Relaxed structures: Fm-3m K2Se(110) on P21/c Ba2TiO4(10-1)

2 cells of K2Se(110) on 1 of Ba2TiO4(10-1), with [001] along [010]; the film is strained by +0.2% and −2.8% in the plane and +1.2% along its normal. The learned potential PET-MAD placed the film on the substrate, for up to three pairs of terminations. DFT then relaxed up to 6 Å on each side of the interface, with the rest of the substrate held and the rest of the film rigid, and the same atoms of each slab alone.

The interface (24 Ba, 28 K, 48 O, 14 Se and 12 Ti atoms), relaxed in r2SCAN+rVV10:
126
Lattice="7.6536 0 0 0 10.497 0 0 0 50.4" pbc="T T F"
O 0.936 0.413 7.15
O 4.827 2.398 7.266
Ba 2.191 2.599 7.628
O 3.703 9.778 7.87
Ba 6.048 0.283 8.094
O 7.555 3.457 8.307
O 5.271 5.269 8.275
Ti 5.717 3.523 8.351
Ti 1.97 10.087 8.364
Ba 3.798 7.308 8.562
Ba 0.019 6.218 8.798
O 1.312 8.497 8.936
O 1.928 0.828 9.73
O 5.297 2.916 10.02
O 2.398 5.77 9.991
O 5.892 7.609 10.056
O 6.219 10.436 10.903
Ba 0.02 2.288 11.192
O 7.563 5.057 11.216
Ba 4.984 5.149 11.363
Ti 5.535 8.811 11.37
Ba 3.81 1.307 11.573
Ti 1.672 5.25 11.56
Ba 1.205 8.904 11.56
O 3.757 8.923 11.575
O 2.439 3.667 12.006
O 2.032 6.476 12.857
O 1.341 0.73 12.99
O 6.312 8.313 12.955
O 5.622 2.567 13.089
O 5.209 5.358 14.029
O 3.91 0.063 14.287
Ba 3.83 7.769 14.349
Ba 6.448 0.152 14.393
Ti 5.966 3.741 14.433
Ti 2.139 0.236 14.555
Ba 2.622 3.825 14.595
Ba 0.004 6.705 14.639
O 0.083 3.913 14.701
O 1.383 9.116 14.959
O 1.795 1.409 15.899
O 5.168 3.247 15.998
O 2.486 6.16 16.033
O 5.859 7.997 16.131
O 6.271 0.291 17.072
O 7.57 5.494 17.329
Ba 7.65 2.702 17.391
Ba 5.032 5.582 17.435
Ti 5.514 9.171 17.475
Ti 1.687 5.666 17.597
Ba 1.205 9.255 17.638
Ba 3.823 1.638 17.682
O 3.744 9.344 17.744
O 2.444 4.049 18.001
O 2.032 6.84 18.942
O 6.312 8.677 19.04
O 1.341 1.093 19.075
O 5.622 2.931 19.173
O 5.204 5.732 20.032
Ba 6.438 0.534 20.342
O 3.88 0.43 20.355
Ba 3.851 8.097 20.4
Ti 5.931 4.134 20.525
Ti 2.13 0.602 20.653
Ba 2.615 4.258 20.727
Ba 7.615 7.094 20.768
O 0.034 4.329 20.913
O 1.464 9.433 21.02
O 1.824 1.758 22.037
O 5.109 3.665 22.059
O 2.297 6.519 22.206
O 5.775 8.555 22.189
O 6.231 0.924 22.838
Ba 7.553 3.073 23.402
Ti 5.787 9.819 23.515
Ba 1.731 9.033 23.628
Ba 3.908 2.11 23.686
Ti 1.809 5.822 23.851
O 7.639 5.777 23.947
O 2.313 4.109 24.124
O 4.083 9.938 24.211
Ba 5.348 6.81 24.298
O 7.037 9.195 24.637
O 2.594 6.913 25.037
Se 5.723 2.428 26.535
K 3.516 4.941 26.835
K 0.091 5.051 26.816
K 3.829 9.81 26.842
K 7.301 9.988 27.031
Se 5.636 7.268 27.405
K 3.826 2.254 29.502
K 7.501 2.278 29.522
Se 1.833 10.159 29.541
Se 1.821 4.784 29.642
K 3.664 7.44 29.796
K 7.629 7.446 29.793
Se 5.654 2.229 32.357
K 3.711 4.854 32.355
K 7.592 4.854 32.355
Se 5.654 7.478 32.357
K 3.711 10.102 32.355
K 7.592 10.102 32.355
K 3.766 2.229 35.088
K 7.538 2.23 35.088
Se 1.827 4.853 35.09
K 3.766 7.478 35.088
K 7.538 7.478 35.088
Se 1.827 10.102 35.09
Se 5.654 2.229 37.823
K 3.711 4.854 37.821
K 7.592 4.854 37.821
Se 5.654 7.478 37.823
K 3.711 10.102 37.821
K 7.592 10.102 37.821
K 3.757 2.231 40.499
K 7.543 2.232 40.505
K 3.757 7.48 40.499
K 7.543 7.48 40.505
Se 1.822 4.857 40.624
Se 1.822 10.106 40.624
Se 5.644 2.235 43.105
Se 5.644 7.483 43.105
K 3.839 4.863 43.267
K 7.448 4.859 43.258
K 3.839 10.111 43.267
K 7.448 10.108 43.258

The strained slab of Fm-3m K2Se(110) alone (28 K and 14 Se atoms), relaxed in r2SCAN+rVV10:
42
Lattice="7.6536 0 0 0 10.497 0 0 0 30.24" pbc="T T F"
K 3.833 4.861 6.945
K 7.447 4.855 6.948
K 7.445 10.104 6.948
K 3.843 10.106 6.954
Se 5.641 2.234 7.104
Se 5.646 7.479 7.109
Se 1.817 4.855 9.592
Se 1.818 10.102 9.594
K 3.747 2.231 9.709
K 7.546 2.227 9.703
K 3.745 7.479 9.704
K 7.545 7.476 9.707
Se 5.644 2.224 12.385
K 3.702 4.849 12.383
K 7.583 4.849 12.383
Se 5.644 7.473 12.385
K 3.702 10.098 12.383
K 7.583 10.098 12.383
K 3.757 2.225 15.116
K 7.529 2.225 15.116
Se 1.818 4.849 15.118
K 3.757 7.473 15.116
K 7.529 7.473 15.116
Se 1.818 10.097 15.118
K 3.702 4.849 17.849
K 7.583 4.849 17.849
K 3.702 10.098 17.849
K 7.583 10.098 17.849
Se 5.644 2.224 17.851
Se 5.644 7.473 17.851
K 3.748 2.227 20.526
K 7.534 2.227 20.533
K 3.748 7.475 20.526
K 7.534 7.476 20.533
Se 1.813 4.852 20.652
Se 1.813 10.101 20.652
Se 5.635 2.23 23.133
Se 5.635 7.479 23.133
K 3.83 4.858 23.295
K 7.439 4.855 23.285
K 3.83 10.106 23.295
K 7.439 10.103 23.285
